Relaxed structures: Fm-3m NiSi2(111) on Cmcm YSi(010)

4 cells of NiSi2(111) on 3 of YSi(010), with [10-1] along [001]; the film is strained by +1.0% and −2.5% in the plane and +0.8% along its normal. The learned potential PET-MAD placed the film on the substrate, for up to three pairs of terminations. DFT then relaxed up to 6 Å on each side of the interface, with the rest of the substrate held and the rest of the film rigid, and the same atoms of each slab alone.

The interface (16 Ni, 50 Si and 18 Y atoms), relaxed in r2SCAN+rVV10:
84
Lattice="3.8368 0 0 0 12.8287 0 0 0 40.32" pbc="T T F"
Y 2.869 0.006 6.882
Y 2.869 4.282 6.882
Y 2.869 8.559 6.882
Si 0.952 2.142 7.483
Si 0.952 6.419 7.483
Si 0.952 10.695 7.483
Si 2.872 2.14 9.06
Si 2.872 6.416 9.06
Si 2.872 10.692 9.06
Y 0.956 0 9.768
Y 0.956 4.276 9.768
Y 0.956 8.552 9.768
Y 2.878 2.138 12.062
Y 2.878 6.414 12.062
Y 2.878 10.691 12.062
Si 0.959 0 12.743
Si 0.959 4.276 12.743
Si 0.959 8.552 12.743
Si 2.878 0 14.338
Si 2.878 4.276 14.338
Si 2.878 8.552 14.338
Y 0.959 2.138 15.018
Y 0.959 6.414 15.018
Y 0.959 10.691 15.018
Y 2.877 4.289 17.33
Y 2.879 12.826 17.29
Y 2.877 8.529 17.358
Si 0.96 2.149 17.974
Si 0.958 6.413 18.029
Si 0.961 10.644 17.992
Si 2.88 2.155 19.509
Si 2.88 10.672 19.522
Si 2.875 6.431 19.575
Y 0.967 12.807 20.208
Y 0.955 4.295 20.448
Y 0.955 8.605 20.611
Si 2.863 9.993 22.517
Si 0.943 6.595 22.591
Si 2.862 3.472 22.654
Si 0.929 0.38 22.892
Ni 2.861 7.803 23.366
Ni 0.944 10.938 23.388
Ni 0.943 4.538 23.486
Ni 2.849 1.371 23.634
Si 2.861 5.619 24.133
Si 0.943 8.792 24.152
Si 2.859 11.987 24.158
Si 0.933 2.424 24.26
Si 2.86 7.755 25.663
Si 0.941 10.923 25.692
Si 2.856 1.337 25.845
Si 0.941 4.543 25.752
Ni 2.86 5.605 26.525
Ni 0.941 8.778 26.535
Ni 2.859 11.966 26.534
Ni 0.938 2.389 26.608
Si 0.94 0.194 27.313
Si 2.857 3.443 27.333
Si 0.941 6.629 27.322
Si 2.86 9.812 27.319
Si 0.941 2.343 28.878
Si 2.859 5.55 28.878
Si 0.941 8.758 28.878
Si 2.859 11.965 28.878
Ni 0.94 0.184 29.646
Ni 2.859 3.391 29.646
Ni 0.94 6.598 29.646
Ni 2.859 9.805 29.646
Si 2.86 1.235 30.456
Si 0.941 4.442 30.456
Si 2.86 7.649 30.456
Si 0.941 10.856 30.456
Si 0.937 0.201 32.01
Si 2.855 3.409 32.01
Si 0.937 6.616 32.01
Si 2.855 9.823 32.01
Ni 2.855 1.248 32.747
Ni 0.937 4.455 32.747
Ni 2.855 7.662 32.747
Ni 0.937 10.869 32.747
Si 0.938 2.298 33.519
Si 2.856 5.505 33.519
Si 0.938 8.712 33.519
Si 2.856 11.92 33.519

The strained slab of Fm-3m NiSi2(111) alone (16 Ni and 32 Si atoms), relaxed in r2SCAN+rVV10:
48
Lattice="3.8368 0 0 0 12.8287 0 0 0 24" pbc="T T F"
Si 0.943 0.314 6.616
Si 2.861 3.521 6.616
Si 0.943 6.728 6.616
Si 2.861 9.935 6.616
Ni 2.861 1.357 7.358
Ni 0.943 4.564 7.358
Ni 2.861 7.771 7.358
Ni 0.943 10.978 7.358
Si 0.943 2.4 8.068
Si 2.861 5.607 8.068
Si 0.943 8.815 8.068
Si 2.861 12.022 8.068
Si 2.862 1.345 9.634
Si 0.943 4.552 9.634
Si 2.862 7.759 9.634
Si 0.943 10.967 9.634
Ni 0.943 2.394 10.437
Ni 2.862 5.601 10.437
Ni 0.943 8.809 10.437
Ni 2.862 12.016 10.437
Si 0.943 0.233 11.219
Si 2.862 3.44 11.219
Si 0.943 6.647 11.219
Si 2.862 9.854 11.219
Si 0.944 2.377 12.771
Si 2.863 5.585 12.771
Si 0.944 8.792 12.771
Si 2.863 11.999 12.771
Ni 0.944 0.218 13.538
Ni 2.862 3.425 13.538
Ni 0.944 6.632 13.538
Ni 2.862 9.839 13.538
Si 2.863 1.269 14.348
Si 0.945 4.476 14.348
Si 2.863 7.683 14.348
Si 0.945 10.89 14.348
Si 0.941 0.236 15.902
Si 2.859 3.443 15.902
Si 0.941 6.65 15.902
Si 2.859 9.857 15.902
Ni 2.859 1.282 16.639
Ni 0.94 4.489 16.639
Ni 2.859 7.696 16.639
Ni 0.94 10.904 16.639
Si 0.941 2.332 17.411
Si 2.86 5.54 17.411
Si 0.941 8.747 17.411
Si 2.86 11.954 17.411
